Relaxed structures from a DFT study of Ru(acac)2(CO) adsorbed on Ru(10-11)

They can include metastable forms and reference structures, such as a clean host or a free molecule. Learned potentials proposed many of the starting structures, and made any amorphous part.

A slab (C11H14O5Ru97), relaxed in rev-vdW-DF2 with the first 48 atoms held:
127
Lattice="12.7002 0 0 -2.2867 12.4927 0 0 0 25" pbc="T T F"
Ru -0.196 1.928 6
Ru 6.154 1.928 6
Ru 1.54 4.01 6
Ru 7.89 4.01 6
Ru 3.275 6.092 6
Ru 9.625 6.092 6
Ru -1.339 8.174 6
Ru 5.011 8.174 6
Ru 0.396 10.256 6
Ru 6.746 10.256 6
Ru 2.132 12.338 6
Ru 8.482 12.338 6
Ru 2.401 1.528 6.343
Ru 8.751 1.528 6.343
Ru 4.136 3.61 6.343
Ru 10.486 3.61 6.343
Ru -0.478 5.692 6.343
Ru 5.872 5.692 6.343
Ru 1.257 7.774 6.343
Ru 7.607 7.774 6.343
Ru 2.993 9.856 6.343
Ru 9.343 9.856 6.343
Ru -1.622 11.938 6.343
Ru 4.728 11.938 6.343
Ru 4.419 1.61 8.058
Ru 10.769 1.61 8.058
Ru -0.196 3.692 8.058
Ru 6.154 3.692 8.058
Ru 1.54 5.774 8.058
Ru 7.89 5.774 8.058
Ru 3.275 7.856 8.058
Ru 9.625 7.856 8.058
Ru -1.339 9.939 8.058
Ru 5.011 9.939 8.058
Ru 0.396 12.021 8.058
Ru 6.746 12.021 8.058
Ru 0.665 1.21 8.401
Ru 7.015 1.21 8.401
Ru 2.401 3.292 8.401
Ru 8.751 3.292 8.401
Ru 4.136 5.374 8.401
Ru 10.486 5.374 8.401
Ru -0.478 7.456 8.401
Ru 5.872 7.456 8.401
Ru 1.257 9.539 8.401
Ru 7.607 9.539 8.401
Ru 2.993 11.621 8.401
Ru 9.343 11.621 8.401
Ru 9.017 1.294 10.149
Ru 10.761 3.38 10.15
Ru -0.203 5.47 10.148
Ru 7.896 7.544 10.115
Ru 1.531 7.555 10.146
Ru 3.267 9.627 10.146
Ru 2.678 1.3 10.153
Ru 4.415 3.373 10.159
Ru 6.148 5.466 10.161
Ru 9.616 9.629 10.15
Ru -1.351 11.71 10.151
Ru 4.997 11.709 10.17
Ru 5.284 0.871 10.472
Ru 11.615 0.895 10.48
Ru 0.651 2.99 10.482
Ru 6.996 2.994 10.484
Ru 2.4 5.06 10.476
Ru 8.738 5.064 10.463
Ru 4.129 7.142 10.487
Ru 10.482 7.141 10.472
Ru -0.484 9.223 10.479
Ru 5.845 9.219 10.482
Ru 1.266 11.31 10.488
Ru 7.582 11.307 10.493
Ru 0.958 0.954 12.144
Ru 7.319 0.993 12.141
Ru 2.688 3.027 12.125
Ru 9.064 3.038 12.134
Ru 10.78 5.123 12.137
Ru -0.211 7.204 12.139
Ru 1.548 9.282 12.13
Ru 7.914 9.274 12.128
Ru 9.638 11.366 12.141
Ru 4.374 5.126 12.172
Ru 6.197 7.206 12.151
Ru 3.292 11.391 12.186
Ru 3.516 0.591 12.414
Ru 9.902 0.61 12.418
Ru 11.623 2.663 12.421
Ru 0.632 4.721 12.42
Ru 8.767 6.842 12.403
Ru 10.479 8.911 12.421
Ru -0.489 10.988 12.418
Ru 5.293 2.678 12.514
Ru 7.108 4.716 12.492
Ru 4.162 8.89 12.484
Ru 2.374 6.819 12.6
Ru 5.94 10.989 12.599
Ru 4.738 6.92 14.128
O 4.328 4.918 14.205
O 3.088 11.5 14.295
C 5.22 3.837 14.411
C 1.84 6.784 14.399
O 4.76 8.973 14.477
C 5.814 9.894 14.485
C 6.637 4.252 14.614
H 7.487 8.535 14.692
C 5.441 11.307 14.684
H 7.301 3.413 14.85
C 4.072 11.62 15.067
H 3.604 2.653 15.244
C 7.056 9.417 15.193
H 7.812 10.213 15.22
C 7.02 5.466 15.268
H 6.187 11.856 15.268
O 6.265 6.496 15.43
H 5.233 1.978 15.519
C 4.649 2.907 15.47
O 1.538 6.777 15.526
H 9.044 4.755 15.576
H 8.842 6.531 15.704
C 8.377 5.557 15.916
H 6.8 9.112 16.224
H 4.694 3.399 16.46
C 3.809 12.039 16.483
H 2.753 12.292 16.628
H 6.734 0.404 16.752
H 8.25 5.485 17.01
H 4.087 11.213 17.158

A slab (C11H14O5Ru97), relaxed in rev-vdW-DF2 with the first 48 atoms held:
127
Lattice="12.7002 0 0 -2.2867 12.4927 0 0 0 25" pbc="T T F"
Ru -0.196 1.928 6
Ru 6.154 1.928 6
Ru 1.54 4.01 6
Ru 7.89 4.01 6
Ru 3.275 6.092 6
Ru 9.625 6.092 6
Ru -1.339 8.174 6
Ru 5.011 8.174 6
Ru 0.396 10.256 6
Ru 6.746 10.256 6
Ru 2.132 12.338 6
Ru 8.482 12.338 6
Ru 2.401 1.528 6.343
Ru 8.751 1.528 6.343
Ru 4.136 3.61 6.343
Ru 10.486 3.61 6.343
Ru -0.478 5.692 6.343
Ru 5.872 5.692 6.343
Ru 1.257 7.774 6.343
Ru 7.607 7.774 6.343
Ru 2.993 9.856 6.343
Ru 9.343 9.856 6.343
Ru -1.622 11.938 6.343
Ru 4.728 11.938 6.343
Ru 4.419 1.61 8.058
Ru 10.769 1.61 8.058
Ru -0.196 3.692 8.058
Ru 6.154 3.692 8.058
Ru 1.54 5.774 8.058
Ru 7.89 5.774 8.058
Ru 3.275 7.856 8.058
Ru 9.625 7.856 8.058
Ru -1.339 9.939 8.058
Ru 5.011 9.939 8.058
Ru 0.396 12.021 8.058
Ru 6.746 12.021 8.058
Ru 0.665 1.21 8.401
Ru 7.015 1.21 8.401
Ru 2.401 3.292 8.401
Ru 8.751 3.292 8.401
Ru 4.136 5.374 8.401
Ru 10.486 5.374 8.401
Ru -0.478 7.456 8.401
Ru 5.872 7.456 8.401
Ru 1.257 9.539 8.401
Ru 7.607 9.539 8.401
Ru 2.993 11.621 8.401
Ru 9.343 11.621 8.401
Ru 9.028 1.285 10.149
Ru 4.398 3.382 10.143
Ru 10.775 3.366 10.144
Ru 1.528 7.561 10.143
Ru 3.269 9.63 10.141
Ru 9.604 9.636 10.15
Ru -1.347 11.714 10.148
Ru 5.005 11.712 10.124
Ru 2.674 1.295 10.151
Ru 6.144 5.45 10.162
Ru -0.197 5.461 10.153
Ru 7.89 7.549 10.181
Ru 5.277 0.895 10.476
Ru 11.615 0.912 10.496
Ru 0.639 2.986 10.488
Ru 7.017 2.971 10.472
Ru 2.383 5.063 10.474
Ru 8.737 5.056 10.46
Ru 4.141 7.15 10.483
Ru 10.475 7.138 10.471
Ru -0.497 9.225 10.478
Ru 5.863 9.233 10.489
Ru 1.246 11.308 10.469
Ru 7.593 11.319 10.51
Ru 7.313 0.934 12.125
Ru 0.987 0.959 12.132
Ru 2.707 3.024 12.145
Ru 9.032 3.052 12.096
Ru 4.405 5.107 12.129
Ru -0.169 7.243 12.126
Ru 1.551 9.304 12.136
Ru 3.283 11.378 12.127
Ru 9.653 11.377 12.145
Ru 10.856 5.175 12.22
Ru 6.154 7.17 12.179
Ru 7.92 9.308 12.185
Ru 3.544 0.572 12.432
Ru 5.263 2.651 12.407
Ru 0.748 4.776 12.435
Ru 2.382 6.827 12.405
Ru 10.497 8.933 12.407
Ru -0.482 10.99 12.422
Ru 11.685 2.63 12.507
Ru 6.961 4.648 12.463
Ru 8.806 6.824 12.518
Ru 4.096 8.909 12.466
Ru 5.846 10.977 12.481
Ru 9.892 0.54 12.591
O 6.739 9.567 13.951
O 8.159 5.455 14.106
C 11.199 5.247 14.187
C 5.929 8.471 14.158
Ru 9.713 3.913 14.305
C 6.496 7.139 14.289
C 7.943 6.824 14.427
H 3.806 9.3 14.37
C 10.766 1.109 14.596
O 11.112 2.446 14.565
H 0.137 0.515 14.79
C 9.397 0.686 14.771
H 5.833 6.413 14.781
C 4.662 8.774 14.925
H 6.99 12.122 15.04
O -0.874 5.726 15.088
H 9.376 11.696 15.097
C 11.856 0.279 15.229
C 8.314 1.516 15.231
H 4.608 12.377 15.261
O 8.37 2.783 15.361
H 4.234 7.876 15.384
H 9.786 7.127 15.538
H 6.201 1.504 15.605
C 8.715 7.359 15.6
H 8.593 8.452 15.629
H 4.9 9.526 15.698
C 7.07 0.851 15.753
H 11.897 0.504 16.31
H 8.314 6.938 16.541
H 7.194 0.681 16.837

A slab (C11H14O5Ru97), relaxed in rev-vdW-DF2 with the first 48 atoms held:
127
Lattice="12.7002 0 0 -2.2867 12.4927 0 0 0 25" pbc="T T F"
Ru -0.196 1.928 6
Ru 6.154 1.928 6
Ru 1.54 4.01 6
Ru 7.89 4.01 6
Ru 3.275 6.092 6
Ru 9.625 6.092 6
Ru -1.339 8.174 6
Ru 5.011 8.174 6
Ru 0.396 10.256 6
Ru 6.746 10.256 6
Ru 2.132 12.338 6
Ru 8.482 12.338 6
Ru 2.401 1.528 6.343
Ru 8.751 1.528 6.343
Ru 4.136 3.61 6.343
Ru 10.486 3.61 6.343
Ru -0.478 5.692 6.343
Ru 5.872 5.692 6.343
Ru 1.257 7.774 6.343
Ru 7.607 7.774 6.343
Ru 2.993 9.856 6.343
Ru 9.343 9.856 6.343
Ru -1.622 11.938 6.343
Ru 4.728 11.938 6.343
Ru 4.419 1.61 8.058
Ru 10.769 1.61 8.058
Ru -0.196 3.692 8.058
Ru 6.154 3.692 8.058
Ru 1.54 5.774 8.058
Ru 7.89 5.774 8.058
Ru 3.275 7.856 8.058
Ru 9.625 7.856 8.058
Ru -1.339 9.939 8.058
Ru 5.011 9.939 8.058
Ru 0.396 12.021 8.058
Ru 6.746 12.021 8.058
Ru 0.665 1.21 8.401
Ru 7.015 1.21 8.401
Ru 2.401 3.292 8.401
Ru 8.751 3.292 8.401
Ru 4.136 5.374 8.401
Ru 10.486 5.374 8.401
Ru -0.478 7.456 8.401
Ru 5.872 7.456 8.401
Ru 1.257 9.539 8.401
Ru 7.607 9.539 8.401
Ru 2.993 11.621 8.401
Ru 9.343 11.621 8.401
Ru 9.023 1.29 10.147
Ru -0.202 5.468 10.15
Ru 1.527 7.546 10.149
Ru 7.893 7.544 10.121
Ru 2.676 1.3 10.152
Ru 4.425 3.368 10.159
Ru 10.76 3.381 10.153
Ru 6.151 5.46 10.165
Ru 3.267 9.631 10.151
Ru 9.616 9.63 10.151
Ru -1.351 11.713 10.15
Ru 4.994 11.707 10.179
Ru 5.284 0.879 10.5
Ru 11.615 0.896 10.48
Ru 0.65 2.986 10.479
Ru 7.007 2.982 10.462
Ru 2.398 5.054 10.466
Ru 8.733 5.062 10.473
Ru 4.127 7.147 10.471
Ru 10.474 7.142 10.471
Ru -0.485 9.226 10.475
Ru 5.841 9.224 10.476
Ru 1.274 11.312 10.492
Ru 7.583 11.306 10.493
Ru 0.954 0.957 12.145
Ru 7.334 0.983 12.133
Ru 2.684 3.026 12.118
Ru 9.054 3.039 12.135
Ru 10.783 5.122 12.137
Ru -0.212 7.204 12.14
Ru 6.181 7.216 12.117
Ru 1.54 9.284 12.133
Ru 7.917 9.274 12.127
Ru 9.636 11.368 12.141
Ru 4.382 5.143 12.155
Ru 3.296 11.382 12.201
Ru 3.504 0.579 12.416
Ru 9.906 0.61 12.42
Ru 11.619 2.662 12.423
Ru 0.637 4.734 12.42
Ru 8.773 6.844 12.399
Ru 10.487 8.917 12.424
Ru -0.49 10.989 12.415
Ru 5.3 2.679 12.526
Ru 7.103 4.763 12.532
Ru 2.351 6.815 12.55
Ru 4.178 8.873 12.484
Ru 5.95 10.97 12.603
O 4.132 4.812 14.17
Ru 4.609 6.829 14.163
O 3.127 11.5 14.313
C 4.906 3.683 14.437
C 6.356 3.876 14.468
C 2.4 7.121 14.45
O 4.737 8.929 14.477
C 5.807 9.824 14.489
H 7.409 8.383 14.706
C 5.477 11.245 14.697
H 6.934 3.018 14.828
C 6.971 5.179 14.763
H 8.935 4.302 15.105
O 6.26 6.255 15.123
C 4.121 11.611 15.076
H 3.192 2.645 15.223
H 8.888 6.083 15.206
C 7.034 9.298 15.19
H 7.831 10.052 15.204
H 6.242 11.768 15.283
C 8.331 5.159 15.432
H 4.748 1.828 15.525
C 4.25 2.805 15.474
O 2.069 7.329 15.564
H 6.766 9.026 16.229
H 4.311 3.287 16.468
H 8.19 5.114 16.528
C 3.886 12.106 16.472
H 6.726 0.555 16.63
H 2.817 12.267 16.655
H 4.285 11.379 17.197

A slab (C11H14O5Ru97), relaxed in rev-vdW-DF2 with the first 48 atoms held:
127
Lattice="12.7002 0 0 -2.2867 12.4927 0 0 0 25" pbc="T T F"
Ru -0.196 1.928 6
Ru 6.154 1.928 6
Ru 1.54 4.01 6
Ru 7.89 4.01 6
Ru 3.275 6.092 6
Ru 9.625 6.092 6
Ru -1.339 8.174 6
Ru 5.011 8.174 6
Ru 0.396 10.256 6
Ru 6.746 10.256 6
Ru 2.132 12.338 6
Ru 8.482 12.338 6
Ru 2.401 1.528 6.343
Ru 8.751 1.528 6.343
Ru 4.136 3.61 6.343
Ru 10.486 3.61 6.343
Ru -0.478 5.692 6.343
Ru 5.872 5.692 6.343
Ru 1.257 7.774 6.343
Ru 7.607 7.774 6.343
Ru 2.993 9.856 6.343
Ru 9.343 9.856 6.343
Ru -1.622 11.938 6.343
Ru 4.728 11.938 6.343
Ru 4.419 1.61 8.058
Ru 10.769 1.61 8.058
Ru -0.196 3.692 8.058
Ru 6.154 3.692 8.058
Ru 1.54 5.774 8.058
Ru 7.89 5.774 8.058
Ru 3.275 7.856 8.058
Ru 9.625 7.856 8.058
Ru -1.339 9.939 8.058
Ru 5.011 9.939 8.058
Ru 0.396 12.021 8.058
Ru 6.746 12.021 8.058
Ru 0.665 1.21 8.401
Ru 7.015 1.21 8.401
Ru 2.401 3.292 8.401
Ru 8.751 3.292 8.401
Ru 4.136 5.374 8.401
Ru 10.486 5.374 8.401
Ru -0.478 7.456 8.401
Ru 5.872 7.456 8.401
Ru 1.257 9.539 8.401
Ru 7.607 9.539 8.401
Ru 2.993 11.621 8.401
Ru 9.343 11.621 8.401
Ru 2.674 1.305 10.148
Ru 8.989 1.298 10.115
Ru 4.395 3.391 10.135
Ru 10.778 3.379 10.137
Ru 7.883 7.55 10.142
Ru 9.614 9.631 10.116
Ru -1.35 11.705 10.148
Ru -0.194 5.478 10.157
Ru 6.155 5.452 10.167
Ru 1.526 7.55 10.15
Ru 3.27 9.623 10.152
Ru 5.022 11.715 10.163
Ru 5.286 0.895 10.49
Ru 11.604 0.921 10.5
Ru 0.642 2.991 10.493
Ru 6.976 2.963 10.496
Ru 2.384 5.06 10.484
Ru 8.769 5.081 10.451
Ru 4.141 7.133 10.477
Ru 10.466 7.152 10.497
Ru -0.485 9.231 10.488
Ru 5.872 9.237 10.473
Ru 1.251 11.307 10.476
Ru 7.607 11.332 10.482
Ru 9.022 3.059 12.006
Ru 0.958 0.961 12.136
Ru 2.702 3.025 12.139
Ru 4.424 5.136 12.135
Ru 10.839 5.08 12.142
Ru 6.225 7.185 12.137
Ru 1.581 9.29 12.141
Ru 7.921 9.278 12.13
Ru 3.309 11.337 12.124
Ru 9.671 11.347 12.144
Ru 7.299 0.924 12.216
Ru -0.178 7.226 12.18
Ru 3.512 0.565 12.405
Ru 0.738 4.749 12.449
Ru 2.421 6.84 12.411
Ru 4.152 8.89 12.42
Ru 5.89 10.923 12.432
Ru -0.469 11.014 12.414
Ru 5.242 2.615 12.528
Ru 11.649 2.621 12.494
Ru 8.771 6.821 12.544
Ru 10.48 8.973 12.496
Ru 9.936 0.529 12.556
Ru 7.006 4.718 12.612
O -1.307 7.774 13.955
C 11.144 4.715 14.238
C 10.073 5.721 14.239
Ru 8.967 2.38 14.274
C 10.217 7.164 14.331
O 7.236 1.276 14.363
O 10.836 3.356 14.411
C 10.05 0.654 14.548
C 5.944 1.7 14.526
O 7.719 4.113 14.548
H 0.63 4.44 14.523
C 6.372 4.25 14.649
C 5.526 3.057 14.656
H 9.128 5.353 14.655
H 2.991 12.138 14.67
C -0.25 5.011 14.948
H -0.019 6.08 14.993
H 4.025 0.862 15.107
H 4.548 3.194 15.128
C 5.099 0.619 15.156
H 4.847 5.627 15.307
H 6.486 6.316 15.28
H 9.482 8.961 15.296
C 5.908 5.409 15.5
C 9.528 7.878 15.475
O 10.415 0.164 15.564
H 8.505 7.503 15.618
H -0.312 4.601 15.973
H 5.38 0.512 16.22
H 10.097 7.698 16.406
H 6.028 5.153 16.569
